Relaxed crystal structures

BaAl2HfO6 (P-1), relaxed in r2SCAN:
{"group": "P-1", "cell": {"a": 5.656, "b": 5.661, "c": 10.25, "alpha": 100.01, "beta": 85.48, "gamma": 119.93}, "sites": [["Ba", "2i", 0.3363, 0.1412, 0.3875], ["Hf", "2i", 0.3393, 0.6835, -0.0011], ["Al", "2i", 0.6636, 0.7691, 0.2769], ["Al", "2i", 1.0023, 0.451, 0.2888], ["O", "2i", 0.4236, 0.041, 0.1243], ["O", "2i", 0.6149, 0.6463, 0.1087], ["O", "2i", 0.0073, 0.4437, 0.1165], ["O", "2i", 0.8456, 0.1232, 0.3367], ["O", "2i", 0.8269, 0.6308, 0.3539], ["O", "2i", 0.3398, 0.6405, 0.3532]]}

BaAl2ZrO6 (P-1), relaxed in r2SCAN:
{"group": "P-1", "cell": {"a": 5.675, "b": 5.681, "c": 10.266, "alpha": 100.08, "beta": 85.48, "gamma": 119.91}, "sites": [["Ba", "2i", 0.3366, 0.1417, 0.3871], ["Zr", "2i", 0.3392, 0.6835, 0.9988], ["Al", "2i", 0.6641, 0.7703, 0.2781], ["Al", "2i", 0.0028, 0.4521, 0.2903], ["O", "2i", 0.4241, 0.0416, 0.1248], ["O", "2i", 0.6165, 0.6485, 0.11], ["O", "2i", 0.0077, 0.4441, 0.1182], ["O", "2i", 0.8455, 0.1242, 0.3373], ["O", "2i", 0.8278, 0.6324, 0.3547], ["O", "2i", 0.3404, 0.6411, 0.354]]}

BaGa2ZrO6 (P-1), relaxed in r2SCAN:
{"group": "P-1", "cell": {"a": 5.787, "b": 5.787, "c": 10.378, "alpha": 99.62, "beta": 85.16, "gamma": 119.99}, "sites": [["Ba", "2i", 0.3387, 0.1444, 0.393], ["Zr", "2i", 0.3396, 0.6866, 0.9981], ["Ga", "2i", 0.6672, 0.7746, 0.2756], ["Ga", "2i", 0.0059, 0.4585, 0.2937], ["O", "2i", 0.4362, 0.0381, 0.1248], ["O", "2i", 0.6081, 0.6385, 0.1048], ["O", "2i", 0.0061, 0.4532, 0.1159], ["O", "2i", 0.8622, 0.1282, 0.3481], ["O", "2i", 0.8164, 0.6283, 0.3658], ["O", "2i", 0.3448, 0.6604, 0.3652]]}

BaAl2ThO6 (P-1), relaxed in r2SCAN:
{"group": "P-1", "cell": {"a": 5.889, "b": 5.893, "c": 10.501, "alpha": 100.71, "beta": 84.87, "gamma": 119.74}, "sites": [["Ba", "2i", 0.337, 0.1383, 0.3826], ["Th", "2i", 0.3333, 0.6749, 0.9995], ["Al", "2i", 0.6711, 0.776, 0.2909], ["Al", "2i", 0.0054, 0.4498, 0.3036], ["O", "2i", 0.3991, 0.048, 0.1342], ["O", "2i", 0.6449, 0.682, 0.1232], ["O", "2i", 0.0096, 0.4219, 0.1336], ["O", "2i", 0.8441, 0.1248, 0.3477], ["O", "2i", 0.8314, 0.6314, 0.3574], ["O", "2i", 0.3439, 0.639, 0.3563]]}

BaAl2O4 (R-3m), relaxed in r2SCAN:
{"group": "R-3m", "cell": {"a": 5.598, "c": 23.745}, "sites": [["Ba", "6c", 0, 0, 0.127], ["Al", "6c", 0, 0, 0.2658], ["Al", "6c", 0, 0, 0.408], ["O", "6c", 0, 0, 0.3366], ["O", "18h", 0.163, 0.837, 0.2311]]}

BaAl2O4 (R-3m), relaxed in r2SCANh:
{"group": "R-3m", "cell": {"a": 5.587, "c": 23.699}, "sites": [["Ba", "6c", 0, 0, 0.1271], ["Al", "6c", 0, 0, 0.2659], ["Al", "6c", 0, 0, 0.408], ["O", "6c", 0, 0, 0.3366], ["O", "18h", 0.163, 0.837, 0.2311]]}

BaAl2HfO6 (C2/c), relaxed in r2SCAN:
{"group": "C2/c", "cell": {"a": 5.668, "b": 9.81, "c": 20.495, "beta": 100.14}, "sites": [["Ba", "8f", 0.9541, 0.8301, 0.4425], ["Hf", "4e", 0, -0.0012, 0.25], ["Hf", "4e", 0, 0.3437, 0.25], ["Al", "8f", 0.4244, 0.6629, 0.3894], ["Al", "8f", 0.9203, 0.4931, 0.3965], ["O", "8f", 0.8272, 0.8828, 0.3094], ["O", "8f", 0.4271, 0.6746, 0.3052], ["O", "8f", 0.8342, 0.4731, 0.3106], ["O", "8f", 0.6861, 0.0856, 0.4192], ["O", "8f", 0.4494, 0.8251, 0.4282], ["O", "8f", 0.6876, 0.5772, 0.4279]]}

BaAl2HfO6 (C2/c), relaxed in r2SCAN:
{"group": "C2/c", "cell": {"a": 10.153, "b": 9.521, "c": 5.726, "beta": 104.64}, "sites": [["Ba", "4e", 0, 0.3229, 0.25], ["Hf", "4e", 0, 0.9017, 0.25], ["Al", "8f", 0.2855, 0.0894, 0.1987], ["O", "8f", 0.1041, 0.0744, 0.1183], ["O", "8f", 0.3605, 0.2565, 0.2739], ["O", "8f", 0.3426, 0.0106, 0.9652]]}

BaAl2HfO6 (C2), relaxed in r2SCAN:
{"group": "C2", "cell": {"a": 5.725, "b": 9.763, "c": 10.43, "beta": 95.84}, "sites": [["Ba", "4c", 0.2243, 0.8301, 0.3652], ["Hf", "2a", 0, 0.9979, 0], ["Hf", "2a", 0, 0.3413, 0], ["Al", "4c", 0.7016, 0.6642, 0.278], ["Al", "4c", 0.2136, 0.4952, 0.281], ["O", "4c", 0.2306, 0.8803, 0.1142], ["O", "4c", 0.6191, 0.6737, 0.1118], ["O", "4c", 0.2253, 0.4702, 0.1162], ["O", "4c", 0.4736, 0.0882, 0.3237], ["O", "4c", 0.7131, 0.8294, 0.3522], ["O", "4c", 0.4739, 0.5759, 0.3424]]}
